Relaxed structures: I-43m Li3NbO4(110) on P3221 SiO2(01-11)

2 cells of Li3NbO4(110) on 3 of SiO2(01-11), with [1-1-1] along [1-213]; the film is strained by +1.0% and +0.2% in the plane and −0.1% along its normal. The learned potential PET-MAD placed the film on the substrate, for up to three pairs of terminations. DFT then relaxed up to 6 Å on each side of the interface, with the rest of the substrate held and the rest of the film rigid, and the same atoms of each slab alone.

The interface (72 Li, 24 Nb, 204 O and 54 Si atoms), relaxed in r2SCAN+rVV10:
354
Lattice="-2.437 6.8404 0 -12.185 -6.8404 0 0 0 50.4" pbc="T T F"
O -13.514 -1.362 6.617
O -8.64 -1.362 6.617
O -3.766 -1.362 6.617
O -10.377 -3.368 7.416
O -7.94 3.472 7.416
O -3.065 3.472 7.416
Si -9.454 -2.025 7.731
Si -4.58 -2.025 7.731
Si -2.143 4.815 7.731
O -12.298 -5.225 7.881
O -9.861 1.616 7.881
O -4.987 1.616 7.881
Si -10.875 -4.575 8.301
Si -8.438 2.265 8.301
Si -3.564 2.265 8.301
O -12.319 0.99 8.43
O -7.445 0.99 8.43
O -2.571 0.99 8.43
O -10.539 -0.976 8.52
O -5.665 -0.976 8.52
O -3.228 5.864 8.52
Si -10.815 0.562 8.586
Si -5.941 0.562 8.586
Si -1.067 0.562 8.586
O -13.479 -2.534 9.089
O -8.605 -2.534 9.089
O -6.168 4.306 9.089
O -11.085 -4.132 9.862
O -8.648 2.708 9.862
O -3.774 2.708 9.862
O -10.47 0.84 10.532
O -5.596 0.84 10.532
O -0.722 0.84 10.532
Si -13.465 -2.137 10.62
Si -8.591 -2.137 10.62
Si -6.154 4.703 10.62
O -12.473 -0.868 10.904
O -7.599 -0.867 10.904
O -2.725 -0.868 10.904
Si -12.012 -4.604 11.054
Si -9.575 2.236 11.054
Si -4.701 2.236 11.054
O -10.006 -1.704 11.255
O -5.132 -1.704 11.255
O -2.695 5.136 11.255
O -13.042 -3.454 11.483
O -8.168 -3.454 11.483
Si -11.025 -0.511 11.474
Si -6.151 -0.511 11.474
Si -1.277 -0.511 11.474
O -5.731 3.386 11.483
O -11.078 -4.918 12.309
O -8.641 1.922 12.309
O -3.767 1.922 12.309
O -11.078 -0.194 13.05
O -6.204 -0.194 13.05
O -1.33 -0.194 13.05
Si -11.053 -4.657 13.905
Si -8.616 2.183 13.905
Si -3.742 2.183 13.905
O -12.947 -1.725 14.053
O -8.073 -1.725 14.053
O -3.199 -1.725 14.053
O -10.093 -3.396 14.225
O -7.656 3.445 14.225
O -2.782 3.444 14.225
Si -12.012 -0.438 14.34
Si -7.138 -0.438 14.34
Si -2.264 -0.438 14.34
O -12.53 -4.321 14.456
O -10.093 2.519 14.456
O -5.219 2.519 14.456
O -12.947 0.849 14.628
O -8.073 0.849 14.628
O -3.199 0.849 14.628
Si -13.49 -3.06 14.776
Si -8.616 -3.06 14.776
Si -6.179 3.78 14.776
O -11.078 -0.683 15.631
O -6.204 -0.683 15.631
O -1.33 -0.683 15.631
O -13.515 -2.799 16.372
O -8.641 -2.799 16.372
O -6.204 4.042 16.372
Si -11.053 -0.421 17.226
Si -6.179 -0.421 17.226
Si -1.305 -0.421 17.226
O -10.51 -4.33 17.375
O -8.073 2.51 17.375
O -3.199 2.51 17.375
O -10.093 0.84 17.547
O -5.219 0.84 17.547
O -0.345 0.84 17.547
Si -9.575 -3.043 17.662
Si -7.138 3.797 17.662
Si -2.264 3.797 17.662
O -12.53 -0.085 17.777
O -7.656 -0.085 17.777
O -2.782 -0.085 17.777
O -10.51 -1.756 17.949
O -5.636 -1.756 17.949
O -3.199 5.085 17.949
Si -11.053 -5.665 18.098
Si -8.616 1.176 18.098
Si -3.742 1.176 18.098
O -8.641 -3.287 18.953
O -6.204 3.553 18.953
O -1.33 3.553 18.953
O -11.078 -5.403 19.693
O -8.641 1.437 19.693
O -3.767 1.437 19.693
Si -13.356 -2.868 20.506
Si -8.627 -3.076 20.557
O -0.884 0.079 20.562
Si -6.112 3.828 20.559
O -12.35 -1.611 20.743
O -5.852 -0.076 20.687
O -7.64 -1.861 20.917
Si -4.776 1.113 20.916
O -5.104 5.044 20.873
Si -12.056 -5.561 20.951
Si -9.4 1.295 21.121
O -2.623 4.353 21.063
O -8.127 -4.442 21.222
O -10.076 -2.737 21.163
O -5.115 -2.593 21.154
O -12.801 -4.171 21.281
O -10.155 -0.126 21.327
O -5.562 2.482 21.282
Si -3.658 5.55 21.356
Si -6.203 -1.445 21.503
Si -10.984 -1.483 21.627
O -3.843 0.52 22.075
O -11.171 -5.96 22.237
O -8.294 1.629 22.252
O -3.497 5.959 22.91
O -6.31 -1.309 23.119
O -11.351 -1.612 23.198
O -2.28 1.858 23.512
Si -3.501 0.801 23.605
Si -10.82 -5.547 23.737
O -9.634 -4.446 23.672
Si -8.16 1.83 23.859
O -4.516 3.976 24.128
O -4.84 1.352 24.317
O -13.481 -2.708 24.401
O -3.15 -0.551 24.417
O -7.906 0.348 24.399
O -9.532 2.48 24.401
O -6.948 2.812 24.371
Si -4.088 5.539 24.353
Si -12.273 -1.593 24.549
Si -7.146 -1.081 24.514
O -12.039 -4.91 24.613
O -8.433 -2.159 24.584
O -12.835 -0.022 24.615
Si -8.569 -3.784 24.7
Si -1.378 2.529 24.673
Si -5.374 2.804 24.792
O -3.385 6.016 25.67
O -11.5 -1.911 25.899
O -6.331 -1.065 25.872
Li -9.764 -1.139 25.964
O -2.164 2.008 26.008
O -9.186 -4.202 26.157
Li -10.748 -5.68 26.397
Li -2.946 -0.704 26.408
O -5.039 2.807 26.385
O -9.494 0.658 26.486
Li -5.848 0.676 26.489
Li -10.655 -3.109 27.2
Li -0.804 0.098 27.363
O -4.171 0.379 27.434
Li -6.018 -1.873 27.498
Li -12.68 -1.468 27.52
Nb -10.59 1.564 27.541
Nb -3.428 2.067 27.507
O -11.92 -4.913 27.701
Li -8.152 0.017 27.704
O -11.976 0.334 27.734
O -9.355 -1.721 27.782
O -7.033 -3.507 27.876
O -7.034 1.632 27.878
Li -5.727 3.673 27.893
O -2.171 3.694 27.943
O -4.632 5.297 27.938
O -2.226 1.299 28.989
Nb -12.833 -4.069 29.071
O -4.66 -2.561 29.062
O -11.939 -2.426 29.114
O -7.006 -0.938 29.103
Li -3.546 -0.75 29.072
Nb -7.971 2.603 29.141
O -4.418 2.794 29.08
Li -10.7 -5.923 29.177
O -9.24 -4.188 29.216
Nb -8.312 -2.322 29.169
Li -10.733 -0.859 29.211
O -14.391 -0.641 29.192
O -9.49 1.022 29.192
Nb -3.398 4.788 29.218
Li -5.932 0.741 29.273
O -7.016 -3.433 30.537
Li -5.717 -1.547 30.533
O -4.463 0.274 30.515
O -2.224 3.493 30.539
O -11.994 -4.892 30.557
O -9.354 -1.665 30.605
Li -12.963 -1.39 30.567
O -11.811 0.201 30.65
O -7.07 1.848 30.623
O -4.48 5.233 30.693
Li -10.708 -3.221 30.776
Li -8.166 0.063 30.809
Li -0.752 0.169 30.841
Nb -3.376 1.793 30.832
Li -5.837 3.658 30.8
Nb -10.738 1.735 30.853
Li -10.78 -5.799 32.029
O -9.373 -4.159 32.045
Li -10.562 -0.827 32.03
Li -3.251 -0.827 32.03
O -9.473 1.035 32.043
Li -5.905 1.042 32.029
O -2.162 1.035 32.043
O -4.499 2.681 32.045
Li -12.998 -4.247 32.209
O -11.909 -2.385 32.195
Li -8.344 -2.379 32.211
O -4.598 -2.385 32.195
O -14.249 -0.739 32.197
O -6.938 -0.739 32.197
Li -8.124 2.593 32.209
Li -3.47 4.462 32.211
Nb -13.164 -1.684 33.404
Nb -5.853 -1.684 33.404
Li -10.562 -3.303 33.457
Li -8.265 0.21 33.462
Li -0.954 0.21 33.462
Li -5.688 3.537 33.457
O -6.935 -3.205 33.615
Li -10.558 1.979 33.646
Li -3.247 1.979 33.646
O -2.061 3.636 33.615
O -11.81 -5.054 33.654
O -9.513 -1.538 33.653
O -11.926 0.06 33.722
O -4.615 0.06 33.722
O -6.936 1.786 33.654
O -4.639 5.302 33.653
Nb -10.722 -5.633 35.07
O -9.473 -4.23 35.071
Li -8.268 -2.584 35.07
O -11.935 -2.266 35.071
O -4.624 -2.266 35.071
O -14.124 -0.725 35.07
Nb -10.429 -0.714 35.071
O -6.813 -0.725 35.07
Nb -3.118 -0.714 35.071
O -9.513 0.926 35.071
O -2.202 0.926 35.071
Nb -5.848 1.208 35.07
Li -8.344 2.596 35.071
O -4.599 2.61 35.071
Li -1.033 2.596 35.071
Li -3.395 4.256 35.07
O -11.926 0.06 36.419
O -4.615 0.06 36.419
O -11.807 -5.056 36.491
O -6.936 -3.204 36.526
O -9.514 -1.539 36.488
O -6.933 1.784 36.491
Li -10.559 1.98 36.495
Li -3.248 1.98 36.495
O -2.062 3.636 36.526
O -4.639 5.302 36.488
Li -10.563 -3.305 36.685
Nb -13.165 -1.684 36.737
Nb -5.854 -1.684 36.737
Li -8.263 0.211 36.679
Li -0.952 0.211 36.679
Li -5.689 3.536 36.685
Li -12.999 -4.247 37.932
O -11.91 -2.385 37.945
Li -8.342 -2.379 37.931
O -4.599 -2.385 37.945
O -14.247 -0.739 37.947
O -6.936 -0.739 37.947
Li -8.125 2.593 37.932
Li -3.469 4.462 37.931
Li -10.78 -5.799 38.113
O -9.375 -4.159 38.099
Li -10.561 -0.827 38.111
Li -3.25 -0.827 38.111
O -9.472 1.036 38.097
Li -5.907 1.041 38.113
O -2.161 1.036 38.097
O -4.501 2.681 38.099
Li -10.697 -3.212 39.337
Li -8.131 0.124 39.33
Li -0.82 0.124 39.33
Nb -10.723 1.742 39.312
Nb -3.412 1.742 39.312
Li -5.823 3.628 39.337
O -11.957 -4.943 39.523
O -9.352 -1.634 39.519
Li -12.998 -1.446 39.517
Li -5.688 -1.446 39.517
O -11.809 0.216 39.532
O -4.498 0.216 39.532
O -7.083 1.897 39.523
O -4.478 5.206 39.519
O -7.052 -3.361 39.606
O -2.178 3.479 39.606
Li -10.666 -5.954 40.944
Li -5.792 0.886 40.944
Nb -12.871 -4.152 40.965
O -9.264 -4.131 40.965
O -11.935 -2.5 41.005
O -4.624 -2.5 41.005
Nb -8.295 -2.221 40.958
Li -10.75 -0.768 40.952
O -7.042 -0.798 41.004
Li -3.439 -0.768 40.952
O -9.482 1.147 40.968
O -2.171 1.146 40.968
Nb -7.997 2.689 40.965
O -4.39 2.709 40.965
Nb -3.421 4.619 40.958
O -2.168 6.042 41.004
Li -12.932 -1.351 42.133
Li -5.621 -1.351 42.133
O -11.921 -5.029 42.301
O -7.053 -3.361 42.279
Li -10.508 -3.35 42.32
O -9.443 -1.624 42.296
Li -8.336 0.243 42.341
Li -1.025 0.243 42.341
O -7.047 1.811 42.301
Li -5.634 3.49 42.32
O -2.179 3.48 42.279
O -4.569 5.216 42.296
O -11.828 0.189 42.561
O -4.517 0.189 42.561
Nb -10.662 1.836 42.786
Nb -3.351 1.836 42.786
Li -10.714 -5.582 43.574
Li -10.375 -0.702 43.584
Li -3.064 -0.702 43.584
Li -5.84 1.258 43.574
O -9.51 -4.2 43.795
O -9.481 0.897 43.805
O -2.17 0.897 43.805
O -4.636 2.64 43.795

The strained slab of I-43m Li3NbO4(110) alone (72 Li, 24 Nb and 96 O atoms), relaxed in r2SCAN+rVV10:
192
Lattice="-2.437 6.8404 0 -12.185 -6.8404 0 0 0 30.72" pbc="T T F"
O -9.513 -4.197 6.635
O -9.487 0.905 6.627
O -2.176 0.905 6.627
O -4.639 2.643 6.635
Li -10.727 -5.58 6.826
Li -10.381 -0.704 6.82
Li -3.069 -0.704 6.819
Li -5.852 1.26 6.826
Nb -10.674 1.832 7.649
Nb -3.363 1.832 7.649
O -11.833 0.194 7.871
O -4.521 0.194 7.871
O -11.928 -5.028 8.122
Li -10.528 -3.341 8.102
O -9.451 -1.624 8.128
Li -8.33 0.236 8.082
Li -1.019 0.236 8.082
O -7.054 1.812 8.122
Li -5.654 3.499 8.102
O -4.576 5.216 8.128
O -7.062 -3.362 8.151
O -2.188 3.479 8.151
Li -12.945 -1.357 8.278
Li -5.633 -1.355 8.278
O -11.947 -2.5 9.419
O -4.636 -2.5 9.419
O -7.048 -0.802 9.422
O -2.174 6.039 9.423
Li -10.676 -5.945 9.479
Nb -12.883 -4.153 9.457
O -9.277 -4.132 9.464
Nb -8.302 -2.225 9.463
Li -10.747 -0.768 9.472
Li -3.436 -0.766 9.471
Li -5.803 0.896 9.481
O -9.488 1.142 9.46
O -2.177 1.142 9.46
Nb -8.009 2.688 9.456
O -4.403 2.709 9.464
Nb -3.428 4.615 9.463
O -7.058 -3.36 10.823
O -2.184 3.481 10.823
O -11.967 -4.939 10.902
O -9.354 -1.635 10.907
Li -13.002 -1.444 10.906
Li -5.69 -1.444 10.906
O -11.813 0.22 10.895
O -4.502 0.221 10.895
O -7.093 1.902 10.902
O -4.479 5.206 10.907
Li -10.704 -3.213 11.081
Li -8.136 0.119 11.09
Li -0.825 0.119 11.09
Nb -10.727 1.746 11.118
Nb -3.416 1.746 11.119
Li -5.83 3.628 11.08
Li -10.785 -5.798 12.319
O -9.378 -4.158 12.334
Li -10.568 -0.826 12.32
Li -3.257 -0.826 12.32
O -9.479 1.036 12.333
Li -5.911 1.043 12.319
O -2.168 1.036 12.333
O -4.504 2.682 12.334
Li -13.004 -4.246 12.498
O -11.914 -2.383 12.485
Li -8.349 -2.378 12.501
O -4.603 -2.383 12.485
O -14.255 -0.738 12.487
O -6.944 -0.738 12.487
Li -8.13 2.595 12.498
Li -3.475 4.463 12.501
Li -10.568 -3.302 13.746
Nb -13.17 -1.683 13.693
Nb -5.859 -1.683 13.693
Li -5.694 3.538 13.746
Li -8.27 0.211 13.752
Li -0.959 0.211 13.752
O -11.816 -5.053 13.943
O -6.941 -3.203 13.905
O -9.518 -1.537 13.943
O -6.942 1.788 13.943
Li -10.564 1.981 13.935
Li -3.253 1.981 13.935
O -2.067 3.637 13.905
O -4.644 5.303 13.943
O -11.932 0.062 14.012
O -4.621 0.062 14.012
Nb -10.728 -5.631 15.36
O -9.479 -4.229 15.36
Li -8.274 -2.583 15.36
O -11.941 -2.265 15.36
O -4.63 -2.265 15.36
O -14.13 -0.724 15.36
Nb -10.435 -0.713 15.361
O -6.819 -0.724 15.36
Nb -3.124 -0.713 15.361
O -9.519 0.927 15.36
O -2.208 0.927 15.36
Nb -5.854 1.209 15.36
Li -8.35 2.597 15.361
O -4.605 2.611 15.36
Li -1.039 2.597 15.361
Li -3.4 4.257 15.36
O -11.931 0.061 16.708
O -4.62 0.061 16.708
O -11.812 -5.055 16.78
O -6.942 -3.203 16.816
O -9.519 -1.537 16.778
O -6.938 1.786 16.78
Li -10.564 1.981 16.785
Li -3.253 1.981 16.785
O -2.067 3.637 16.816
O -4.645 5.303 16.778
Li -10.569 -3.303 16.975
Nb -13.17 -1.683 17.027
Nb -5.859 -1.683 17.027
Li -8.269 0.212 16.969
Li -0.958 0.212 16.969
Li -5.695 3.537 16.975
Li -13.005 -4.246 18.222
O -11.916 -2.384 18.235
Li -8.348 -2.377 18.221
O -4.605 -2.384 18.235
O -14.252 -0.738 18.236
O -6.941 -0.738 18.236
Li -8.131 2.594 18.222
Li -3.474 4.463 18.221
Li -10.786 -5.798 18.403
O -9.38 -4.158 18.389
Li -10.566 -0.826 18.4
Li -3.256 -0.826 18.4
O -9.477 1.037 18.387
Li -5.912 1.043 18.403
O -2.166 1.037 18.387
O -4.506 2.683 18.389
Li -10.702 -3.211 19.627
Li -8.136 0.125 19.619
Li -0.825 0.125 19.619
Nb -10.729 1.744 19.602
Nb -3.417 1.744 19.602
Li -5.828 3.63 19.627
O -11.963 -4.942 19.813
O -9.358 -1.633 19.809
Li -13.004 -1.445 19.807
Li -5.693 -1.445 19.807
O -11.815 0.217 19.822
O -4.503 0.217 19.822
O -7.089 1.898 19.813
O -4.484 5.207 19.809
O -7.057 -3.36 19.895
O -2.183 3.48 19.895
Li -10.671 -5.953 21.234
Nb -8.3 -2.22 21.248
Li -10.756 -0.766 21.241
Li -3.445 -0.766 21.241
Li -5.797 0.888 21.234
Nb -3.426 4.621 21.248
Nb -12.877 -4.15 21.255
O -9.27 -4.13 21.254
O -11.94 -2.498 21.295
O -4.629 -2.498 21.295
O -7.047 -0.797 21.294
O -9.488 1.148 21.258
O -2.177 1.148 21.258
Nb -8.003 2.69 21.255
O -4.396 2.71 21.254
O -2.173 6.043 21.294
Li -12.937 -1.35 22.422
Li -5.626 -1.35 22.422
O -11.926 -5.028 22.591
O -7.059 -3.359 22.569
Li -10.513 -3.348 22.61
O -9.449 -1.623 22.586
Li -8.341 0.245 22.631
Li -1.03 0.245 22.631
O -7.052 1.812 22.591
Li -5.639 3.492 22.61
O -2.185 3.481 22.569
O -4.575 5.217 22.586
O -11.834 0.19 22.851
O -4.523 0.19 22.851
Nb -10.668 1.837 23.075
Nb -3.357 1.837 23.075
Li -10.72 -5.581 23.863
Li -10.381 -0.701 23.873
Li -3.07 -0.701 23.873
Li -5.846 1.26 23.863
O -9.515 -4.199 24.085
O -9.487 0.898 24.095
O -2.176 0.898 24.095
O -4.641 2.641 24.085

The interface (72 Li, 24 Nb, 204 O and 54 Si atoms), relaxed in r2SCAN+rVV10:
354
Lattice="-2.437 6.8404 0 -12.185 -6.8404 0 0 0 50.4" pbc="T T F"
O -13.514 -1.362 6.615
O -8.64 -1.362 6.615
O -3.766 -1.362 6.615
O -10.377 -3.368 7.414
O -7.94 3.472 7.414
O -3.065 3.472 7.414
Si -9.454 -2.025 7.73
Si -4.58 -2.025 7.73
Si -2.143 4.815 7.73
O -12.298 -5.225 7.88
O -9.861 1.616 7.88
O -4.987 1.616 7.88
Si -10.875 -4.575 8.3
Si -8.438 2.265 8.3
Si -3.564 2.265 8.3
O -12.319 0.99 8.428
O -7.445 0.99 8.428
O -2.571 0.99 8.428
O -10.539 -0.976 8.519
O -5.665 -0.976 8.519
O -3.228 5.864 8.519
Si -10.815 0.562 8.585
Si -5.941 0.562 8.585
Si -1.067 0.562 8.585
O -13.479 -2.534 9.088
O -8.605 -2.534 9.088
O -6.168 4.306 9.088
O -11.085 -4.132 9.86
O -8.648 2.708 9.86
O -3.774 2.708 9.86
O -10.47 0.84 10.531
O -5.596 0.84 10.531
O -0.722 0.84 10.531
Si -13.465 -2.137 10.619
Si -8.591 -2.137 10.619
Si -6.154 4.703 10.619
O -12.473 -0.868 10.902
O -7.599 -0.867 10.902
O -2.725 -0.868 10.902
Si -12.012 -4.604 11.053
Si -9.575 2.236 11.053
Si -4.701 2.236 11.053
O -10.006 -1.704 11.254
O -5.132 -1.704 11.254
O -2.695 5.136 11.254
O -13.042 -3.454 11.482
O -8.168 -3.454 11.482
Si -11.025 -0.511 11.473
Si -6.151 -0.511 11.473
Si -1.277 -0.511 11.473
O -5.731 3.386 11.482
O -11.078 -4.918 12.308
O -8.641 1.922 12.308
O -3.767 1.922 12.308
O -11.078 -0.194 13.049
O -6.204 -0.194 13.049
O -1.33 -0.194 13.049
Si -11.053 -4.657 13.904
Si -8.616 2.183 13.904
Si -3.742 2.183 13.904
O -12.947 -1.725 14.052
O -8.073 -1.725 14.052
O -3.199 -1.725 14.052
O -10.093 -3.396 14.224
O -7.656 3.445 14.224
O -2.782 3.444 14.224
Si -12.012 -0.438 14.339
Si -7.138 -0.438 14.339
Si -2.264 -0.438 14.339
O -12.53 -4.321 14.454
O -10.093 2.519 14.454
O -5.219 2.519 14.454
O -12.947 0.849 14.626
O -8.073 0.849 14.626
O -3.199 0.849 14.626
Si -13.49 -3.06 14.775
Si -8.616 -3.06 14.775
Si -6.179 3.78 14.775
O -11.078 -0.683 15.63
O -6.204 -0.683 15.63
O -1.33 -0.683 15.63
O -13.515 -2.799 16.37
O -8.641 -2.799 16.37
O -6.204 4.042 16.37
Si -11.053 -0.421 17.225
Si -6.179 -0.421 17.225
Si -1.305 -0.421 17.225
O -10.51 -4.33 17.373
O -8.073 2.51 17.373
O -3.199 2.51 17.373
O -10.093 0.84 17.546
O -5.219 0.84 17.546
O -0.345 0.84 17.546
Si -9.575 -3.043 17.661
Si -7.138 3.797 17.661
Si -2.264 3.797 17.661
O -12.53 -0.085 17.776
O -7.656 -0.085 17.776
O -2.782 -0.085 17.776
O -10.51 -1.756 17.948
O -5.636 -1.756 17.948
O -3.199 5.085 17.948
Si -11.053 -5.665 18.096
Si -8.616 1.176 18.096
Si -3.742 1.176 18.096
O -8.641 -3.287 18.951
O -6.204 3.553 18.951
O -1.33 3.553 18.951
O -11.078 -5.403 19.692
O -8.641 1.437 19.692
O -3.767 1.437 19.692
Si -8.6 -3.022 20.547
O -10.711 -0.083 20.49
O -5.802 0.052 20.452
Si -6.087 3.954 20.525
Si -13.488 -3.056 20.562
O -7.614 -1.786 20.795
O -5.058 5.173 20.831
O -12.55 -1.786 20.875
Si -9.698 1.119 20.865
Si -4.802 1.24 20.896
Si -11.81 -5.572 21.133
O -10.059 -2.622 21.115
O -5.111 -2.476 21.053
O -2.745 4.116 21.2
O -12.872 -4.362 21.272
O -8.057 -4.372 21.263
Si -6.175 -1.285 21.289
O -0.477 -0.103 21.267
O -5.564 2.612 21.266
Si -11.083 -1.392 21.382
Si -3.674 5.362 21.678
O -8.88 0.501 22.1
O -3.939 0.78 22.176
O -10.658 -5.459 22.294
O -6.185 -0.816 22.821
O -11.098 -1.08 22.974
O -3.967 5.35 23.278
O -7.406 2.05 23.413
Si -8.511 0.904 23.591
Si -3.644 1.311 23.649
O -2.521 2.47 23.569
Si -10.69 -5.233 23.912
O -7.422 -2.772 23.887
O -6.176 4.221 24.051
O -12.195 -4.736 24.177
O -13.06 -2.31 24.222
Si -6.724 -1.321 24.27
Si -11.882 -1.188 24.395
O -9.825 1.42 24.405
O -4.928 1.918 24.429
O -8.067 -0.334 24.53
Si -6.375 2.672 24.473
Si -1.315 3.006 24.5
Si -5.061 5.345 24.519
O -9.615 -4.142 24.568
O -3.128 0.092 24.594
O -12.791 0.18 24.617
Si -7.98 -3.956 24.817
O -5.71 -1.136 25.431
O -10.93 -1.365 25.668
Li -9.542 -0.044 25.911
O -6.98 2.323 25.959
O -1.9 2.886 26.015
O -4.628 4.936 25.991
O -7.395 -3.618 26.287
Li -3.201 1.442 26.323
Li -10.642 -3.487 26.393
Li -13.665 -0.107 26.453
O -11.656 -5.2 26.585
Li -6.164 0.083 26.676
Li -5.611 3.516 26.795
Li -3.219 4.195 27.018
Nb -8.287 2.758 27.549
Nb -12.893 -4.444 27.628
O -4.361 2.423 27.564
Li -8.297 -2.62 27.737
Li -11.106 -1.182 27.695
Li -3.433 -1.075 27.707
O -7.327 -0.887 27.743
O -9.521 0.908 27.698
O -9.499 -4.131 27.797
O -12.05 -2.816 27.807
O -2.173 0.777 27.808
O -7.149 4.159 27.834
O -2.345 5.77 27.78
O -7.071 -3.537 29.02
O -11.971 -0.018 29.031
Nb -11.125 1.629 29.017
O -7.386 1.735 29.01
Li -13.197 -1.783 29.086
O -9.619 -1.64 29.131
Li -5.83 -1.554 29.112
Nb -0.993 -0.413 29.11
Nb -8.37 -0.244 29.097
O -4.616 -0.013 29.086
Nb -3.714 1.627 29.122
O -2.164 3.131 29.129
Li -10.692 -3.302 29.237
O -4.745 5.11 29.207
O -12.2 -5.318 29.273
Li -5.919 3.559 29.339
O -9.572 0.973 30.406
O -9.512 -4.391 30.519
Li -11.024 -1.052 30.538
O -7.277 -0.786 30.546
O -2.295 0.854 30.498
O -4.711 2.46 30.503
O -12.126 -2.729 30.62
O -4.851 -2.701 30.633
Li -3.598 -0.982 30.564
O -2.397 5.92 30.594
Li -13.299 0.725 30.692
Li -5.887 0.707 30.726
Li -8.556 -2.575 30.765
Nb -8.369 2.618 30.824
Nb -1.065 2.607 30.82
Li -3.651 4.229 30.782
O -12.156 -5.168 32.017
Li -10.749 -3.529 32.002
O -7.182 -3.522 32.016
Li -13.404 -1.66 32.003
Li -6.093 -1.66 32.003
O -7.282 1.672 32.017
Li -5.875 3.311 32.002
O -2.308 3.318 32.016
O -9.717 -1.748 32.17
O -12.057 -0.103 32.168
Li -8.312 -0.108 32.184
O -4.746 -0.103 32.168
Li -1 -0.108 32.184
Li -10.968 1.76 32.182
Li -3.657 1.76 32.182
O -4.843 5.092 32.17
Li -10.967 -6.024 33.43
Li -8.39 -2.697 33.435
Nb -10.802 -0.803 33.377
Nb -3.491 -0.803 33.377
Li -6.093 0.816 33.43
Li -3.516 4.143 33.435
O -9.719 -4.274 33.627
O -7.142 -0.949 33.626
O -9.72 0.717 33.588
O -2.409 0.717 33.588
Li -8.534 2.374 33.619
Li -1.223 2.374 33.619
O -4.845 2.567 33.627
O -2.268 5.891 33.626
O -12.04 -2.548 33.695
O -4.729 -2.548 33.695
O -12.056 -5.097 35.044
Nb -10.807 -3.695 35.043
O -7.142 -3.413 35.044
Nb -13.537 -1.773 35.044
O -9.842 -1.762 35.043
Nb -6.226 -1.773 35.044
O -12.031 -0.221 35.044
O -4.72 -0.221 35.044
Li -8.387 0.097 35.043
Li -1.075 0.097 35.043
O -7.182 1.743 35.044
Li -10.748 1.757 35.044
Li -3.437 1.757 35.044
Nb -5.933 3.145 35.043
O -2.268 3.427 35.044
O -4.968 5.078 35.043
O -12.04 -2.547 36.392
O -4.729 -2.547 36.392
O -9.722 -4.272 36.463
O -7.141 -0.949 36.461
O -9.719 0.717 36.499
O -2.408 0.717 36.499
Li -8.534 2.374 36.468
Li -1.222 2.373 36.468
O -4.848 2.569 36.463
O -2.268 5.892 36.461
Li -10.966 -6.023 36.658
Li -8.392 -2.698 36.652
Nb -10.802 -0.803 36.71
Nb -3.491 -0.803 36.71
Li -6.092 0.817 36.658
Li -3.518 4.142 36.652
O -9.719 -1.748 37.919
O -12.056 -0.102 37.918
Li -8.312 -0.109 37.904
O -4.745 -0.102 37.918
Li -1.002 -0.109 37.904
Li -10.967 1.76 37.905
Li -3.656 1.76 37.905
O -4.845 5.092 37.919
O -12.154 -5.169 38.072
Li -10.748 -3.529 38.086
O -7.183 -3.523 38.07
Li -13.405 -1.66 38.084
Li -6.094 -1.66 38.084
O -7.28 1.672 38.072
Li -5.875 3.312 38.086
O -2.309 3.317 38.07
Li -8.522 -2.574 39.298
Li -13.307 0.704 39.34
Li -5.996 0.704 39.34
Nb -8.364 2.62 39.284
Nb -1.053 2.62 39.284
Li -3.648 4.266 39.298
O -9.582 -4.357 39.541
O -12.146 -2.704 39.484
O -4.835 -2.704 39.484
Li -10.967 -1.046 39.482
Li -3.656 -1.046 39.482
O -7.311 -0.858 39.473
O -4.708 2.483 39.541
O -2.438 5.982 39.473
O -9.632 0.891 39.582
O -2.321 0.891 39.582
O -12.243 -5.249 40.925
Li -10.779 -3.33 40.856
O -9.608 -1.713 40.924
Nb -11.047 1.643 40.907
O -7.369 1.592 40.925
Nb -3.736 1.643 40.907
Li -5.905 3.51 40.856
O -4.734 5.127 40.924
O -7.099 -3.652 40.957
Li -13.179 -1.745 40.987
Li -5.868 -1.745 40.987
Nb -8.344 -0.307 40.955
Nb -1.033 -0.307 40.955
O -12.018 0.013 40.983
O -4.707 0.013 40.983
O -2.225 3.189 40.957
Li -10.987 -1.14 42.081
Li -3.676 -1.14 42.081
O -7.215 -0.942 42.241
O -2.341 5.898 42.241
O -9.6 0.814 42.303
O -2.289 0.814 42.303
O -9.407 -4.377 42.416
O -11.95 -2.745 42.406
Li -8.06 -2.697 42.44
Li -13.43 0.66 42.36
Li -6.119 0.66 42.36
O -4.533 2.463 42.416
O -7.076 4.095 42.406
Li -3.186 4.144 42.44
Nb -13.079 -4.263 42.704
Nb -8.205 2.578 42.704
Li -10.698 -3.698 43.516
Li -5.824 3.142 43.516
O -11.849 -5.131 43.731
Li -10.602 1.715 43.664
O -6.975 1.71 43.731
Li -3.291 1.715 43.664
O -7.092 -3.673 43.814
O -2.218 3.167 43.814
